Relaxed structures from a DFT study of octafluorocyclobutane adsorbed on bare cubic TaN(100), distorted

They can include metastable forms and reference structures, such as a clean host or a free molecule. Learned potentials proposed many of the starting structures, and made any amorphous part.

A slab (C4F8N48Ta48), relaxed in rev-vdW-DF2 with the first 32 atoms held:
108
Lattice="12.4534 0 0 0 12.4534 0 0 0 26.0936" pbc="T T F"
N 0 0 5.018
N 3.113 0 5.018
N 6.226 0 5.018
N 9.339 0 5.018
Ta 1.557 1.557 5.018
Ta 4.67 1.557 5.018
Ta 7.783 1.557 5.018
Ta 10.897 1.557 5.018
N 0 3.113 5.018
N 3.113 3.113 5.018
N 6.226 3.113 5.018
N 9.339 3.113 5.018
Ta 1.557 4.67 5.018
Ta 4.67 4.67 5.018
Ta 7.783 4.67 5.018
Ta 10.897 4.67 5.018
N 0 6.226 5.018
N 3.113 6.226 5.018
N 6.226 6.226 5.018
N 9.339 6.226 5.018
Ta 1.557 7.783 5.018
Ta 4.67 7.783 5.018
Ta 7.783 7.783 5.018
Ta 10.897 7.783 5.018
N 0 9.339 5.018
N 3.113 9.339 5.018
N 6.226 9.339 5.018
N 9.339 9.339 5.018
Ta 1.557 10.897 5.018
Ta 4.67 10.897 5.018
Ta 7.783 10.897 5.018
Ta 10.897 10.897 5.018
N 4.67 1.393 7.143
N 10.875 1.379 7.148
N 7.791 1.751 7.115
N 7.791 4.476 7.115
N 4.67 4.833 7.143
N 10.875 4.847 7.148
N 7.812 7.961 7.146
N 7.812 10.718 7.146
Ta 2.977 0.01 7.162
Ta 6.361 0.015 7.244
Ta 9.16 0.004 7.182
N 1.563 1.726 7.154
Ta 3.277 3.113 7.164
Ta 9.524 3.113 7.169
Ta 12.322 3.113 7.231
N 1.563 4.5 7.154
Ta 2.977 6.216 7.162
Ta 6.362 6.211 7.244
Ta 9.16 6.222 7.182
N 4.668 7.614 7.164
N 10.871 7.603 7.15
N 1.571 7.947 7.168
Ta 3.257 9.34 7.151
Ta 9.527 9.34 7.184
Ta 12.33 9.34 7.233
N 1.571 10.733 7.168
N 4.668 11.065 7.164
N 10.871 11.077 7.15
Ta 0.102 0 7.256
Ta 6.072 3.113 7.27
Ta 0.102 6.227 7.256
Ta 6.125 9.34 7.258
Ta 7.723 1.527 9.238
Ta 7.723 4.699 9.239
Ta 1.452 1.474 9.261
Ta 10.991 1.527 9.261
Ta 10.99 4.699 9.261
Ta 1.452 4.752 9.261
Ta 1.454 7.71 9.275
Ta 7.709 7.834 9.259
Ta 10.976 7.759 9.266
Ta 4.769 7.88 9.272
Ta 4.769 10.8 9.272
Ta 7.709 10.845 9.259
Ta 10.976 10.921 9.267
Ta 1.454 10.969 9.275
Ta 4.717 1.618 9.417
N 3.057 3.113 9.36
N 9.382 3.113 9.396
Ta 4.717 4.608 9.417
N 3.101 6.245 9.393
N 9.319 6.239 9.445
N 3.107 9.34 9.412
N 3.101 12.434 9.393
N 9.319 12.441 9.445
N 6.31 3.113 9.548
N 6.21 6.26 9.546
N 9.38 9.34 9.455
N 6.209 12.42 9.547
N 0.019 3.113 9.607
N 0.021 9.34 9.621
N 12.417 6.235 9.791
N 6.266 9.34 9.802
N 12.417 12.445 9.791
F 4.636 1.597 11.349
F 4.636 4.63 11.349
F 7.813 1.674 11.745
F 7.81 4.551 11.747
C 7.656 2.324 12.974
C 7.654 3.899 12.975
C 6.272 2.434 13.524
C 6.271 3.786 13.525
F 8.595 1.764 13.772
F 8.593 4.459 13.774
F 5.467 1.507 13.966
F 5.464 4.712 13.968

A slab (C4F8N48Ta48), relaxed in vdW-DF2 with the first 32 atoms held:
108
Lattice="12.7711 0 0 0 12.7711 0 0 0 26.7592" pbc="T T F"
N 0 0 5.146
N 3.193 0 5.146
N 6.385 0 5.146
N 9.578 0 5.146
Ta 1.596 1.596 5.146
Ta 4.789 1.596 5.146
Ta 7.981 1.596 5.146
Ta 11.175 1.596 5.146
N 0 3.193 5.146
N 3.193 3.193 5.146
N 6.385 3.193 5.146
N 9.578 3.193 5.146
Ta 1.596 4.789 5.146
Ta 4.789 4.789 5.146
Ta 7.981 4.789 5.146
Ta 11.175 4.789 5.146
N 0 6.385 5.146
N 3.193 6.385 5.146
N 6.385 6.385 5.146
N 9.578 6.385 5.146
Ta 1.596 7.981 5.146
Ta 4.789 7.981 5.146
Ta 7.981 7.981 5.146
Ta 11.175 7.981 5.146
N 0 9.578 5.146
N 3.193 9.578 5.146
N 6.385 9.578 5.146
N 9.578 9.578 5.146
Ta 1.596 11.175 5.146
Ta 4.789 11.175 5.146
Ta 7.981 11.175 5.146
Ta 11.175 11.175 5.146
N 11.1 1.394 7.333
N 4.738 1.533 7.317
N 1.625 1.694 7.341
N 7.983 1.829 7.31
Ta 3.251 3.341 7.346
N 7.971 4.589 7.324
N 4.915 4.903 7.313
N 11.111 4.952 7.341
Ta 3.143 6.212 7.342
N 11.094 7.78 7.324
N 4.739 7.872 7.35
N 8.038 8.188 7.317
Ta 3.26 9.695 7.328
N 8.023 11.014 7.334
N 11.105 11.345 7.334
Ta 3.114 12.654 7.329
Ta 6.555 0.049 7.42
Ta 9.327 0.028 7.361
Ta 9.796 3.18 7.371
Ta 12.569 3.163 7.389
N 1.471 4.647 7.386
Ta 6.575 6.406 7.406
Ta 9.332 6.385 7.36
N 1.646 8.055 7.357
Ta 12.585 9.547 7.409
Ta 9.814 9.567 7.374
N 1.51 11.014 7.398
N 4.865 11.337 7.395
Ta 0.024 6.378 7.518
Ta 6.323 9.594 7.505
Ta 0.036 12.75 7.506
Ta 6.26 3.189 7.614
Ta 1.426 1.455 9.529
Ta 11.315 1.461 9.545
Ta 7.862 1.613 9.511
Ta 7.863 4.784 9.509
Ta 1.45 7.818 9.543
Ta 4.937 8.143 9.543
Ta 7.836 8.122 9.535
Ta 7.842 11.048 9.542
N 3.142 0.009 9.589
N 3.108 3.17 9.574
N 9.579 3.196 9.553
Ta 1.415 4.915 9.573
Ta 11.305 4.899 9.553
N 3.145 6.376 9.597
N 9.546 6.385 9.61
Ta 11.314 7.862 9.552
N 3.226 9.578 9.598
N 9.59 9.581 9.601
Ta 4.942 11.023 9.58
Ta 1.437 11.322 9.58
Ta 11.305 11.273 9.552
N 9.546 12.766 9.61
Ta 4.817 1.725 9.711
Ta 4.805 4.678 9.712
N 6.347 6.416 9.738
N 12.76 3.179 9.781
N 0.035 9.563 9.789
N 6.351 12.751 9.756
N 6.477 3.203 9.975
N 12.736 6.388 10.305
N 6.404 9.578 10.31
N 12.739 12.761 10.301
F 4.714 1.623 11.667
F 4.696 4.762 11.671
F 8.082 1.756 12.14
F 8.081 4.651 12.136
C 7.866 2.414 13.383
C 7.866 3.997 13.381
C 6.456 2.53 13.874
C 6.455 3.881 13.873
F 8.78 1.841 14.232
F 8.779 4.572 14.228
F 5.622 1.592 14.286
F 5.62 4.818 14.282
